Relaxed structures from a DFT study of anatase TiO2 with 1 Ca for Ti and 1 O vacancy in 8 formula units; lowest arrangement found, stress-free

They can include metastable forms, forms that only their symmetry keeps from distorting, and reference structures, such as a clean host or a free molecule. Many lattices were held, and may come from another functional. Learned potentials proposed many of the starting structures, and made any amorphous part.

A crystal, started in the anatase structure (1 Ca, 15 O and 7 Ti atoms), loosely relaxed in PBEsol with the lattice free:
23
Lattice="3.6519 3.3161 -0.3045 3.7876 -3.4443 0.2163 0.1214 0.7174 -10.2543" pbc="T T T"
Ti 1.233 1.03 -10.009
O 5.348 2.45 -10.014
O 4.698 -0.604 -9.59
O 7.301 0.532 -8.854
O 2.975 1.352 -8.909
Ca 3.13 -0.669 -7.779
Ti 3.12 2.804 -7.645
O 5.173 -0.995 -6.868
O 1.208 -0.337 -6.567
O 6.582 1.13 -6.243
O 3.286 1.215 -6.16
Ti 1.472 1.393 -5.533
Ti 5.028 1.5 -5.342
O 4.959 -0.271 -4.524
O 0.641 -0.017 -4.213
O 2.599 1.431 -3.725
O 2.43 -1.585 -3.294
Ti 6.25 -0.151 -3.028
Ti 1.873 0.06 -2.711
O 5.073 -0.222 -1.757
O 0.315 0.065 -1.6
O 2.659 0.492 -1.089
Ti 4.253 0.287 -0.133

A crystal, started in the anatase structure (CaTi7O15), relaxed in PBEsol with the lattice free:
{"group": "Cm", "cell": {"a": 7.643, "b": 7.523, "c": 10.061, "beta": 90.29}, "sites": [["Ca", "2a", 0.4913, 0.5, 0.9996], ["O", "2a", 0.0263, 0, 0.7723], ["O", "2a", 0.0478, 0.5, 0.779], ["O", "2a", 0.1828, 0.5, 0.0876], ["O", "2a", 0.2563, 0.5, 0.4609], ["O", "2a", 0.2838, 0, 0.4524], ["O", "2a", 0.3005, 0, 0.0977], ["O", "2a", 0.4864, 0.5, 0.2262], ["O", "4b", 0.0112, 0.2412, 0.5377], ["O", "4b", 0.2275, 0.253, 0.3013], ["O", "4b", 0.2635, 0.2416, 0.6934], ["O", "4b", 0.4518, 0.2338, 0.9256], ["Ti", "2a", 0.2177, 0, 0.2658], ["Ti", "2a", 0.259, 0.5, 0.2664], ["Ti", "2a", 0.4937, 0, 0.9741], ["Ti", "4b", 0.0095, 0.2461, 0.7399], ["Ti", "4b", 0.2686, 0.2493, 0.5054]]}

A crystal, started in the anatase structure (CaTi7O15), relaxed in r2SCAN+rVV10 with the lattice free:
{"group": "Cm", "cell": {"a": 7.613, "b": 7.513, "c": 10.103, "beta": 90.39}, "sites": [["Ca", "2a", 0.4893, 0.5, 0.0004], ["O", "2a", 0.0278, 0, 0.7736], ["O", "2a", 0.0532, 0.5, 0.78], ["O", "2a", 0.1823, 0.5, 0.0872], ["O", "2a", 0.2566, 0.5, 0.461], ["O", "2a", 0.2887, 0, 0.4506], ["O", "2a", 0.2997, 0, 0.0987], ["O", "2a", 0.4845, 0.5, 0.2268], ["O", "4b", 0.0132, 0.2388, 0.5383], ["O", "4b", 0.224, 0.2534, 0.3016], ["O", "4b", 0.2658, 0.2394, 0.6924], ["O", "4b", 0.4486, 0.2331, 0.9248], ["Ti", "2a", 0.2173, 0, 0.2657], ["Ti", "2a", 0.2563, 0.5, 0.2663], ["Ti", "2a", 0.4927, 0, 0.9737], ["Ti", "4b", 0.0114, 0.2459, 0.7402], ["Ti", "4b", 0.2674, 0.2492, 0.505]]}

A crystal, started in the anatase structure (CaTi7O15), relaxed in LDA with the lattice free:
{"group": "Cm", "cell": {"a": 7.547, "b": 7.437, "c": 10.008, "beta": 90.22}, "sites": [["Ca", "2a", 0.4881, 0.5, 0.0003], ["O", "2a", 0.0313, 0, 0.775], ["O", "2a", 0.0549, 0.5, 0.7809], ["O", "2a", 0.1826, 0.5, 0.0863], ["O", "2a", 0.2607, 0.5, 0.4613], ["O", "2a", 0.293, 0, 0.4494], ["O", "2a", 0.298, 0, 0.0977], ["O", "2a", 0.4829, 0.5, 0.2258], ["O", "4b", 0.0149, 0.2391, 0.5388], ["O", "4b", 0.2194, 0.2536, 0.3022], ["O", "4b", 0.2664, 0.2401, 0.6928], ["O", "4b", 0.4458, 0.2337, 0.9247], ["Ti", "2a", 0.2159, 0, 0.2653], ["Ti", "2a", 0.2544, 0.5, 0.266], ["Ti", "2a", 0.4925, 0, 0.9731], ["Ti", "4b", 0.0126, 0.246, 0.7404], ["Ti", "4b", 0.2685, 0.249, 0.5048]]}
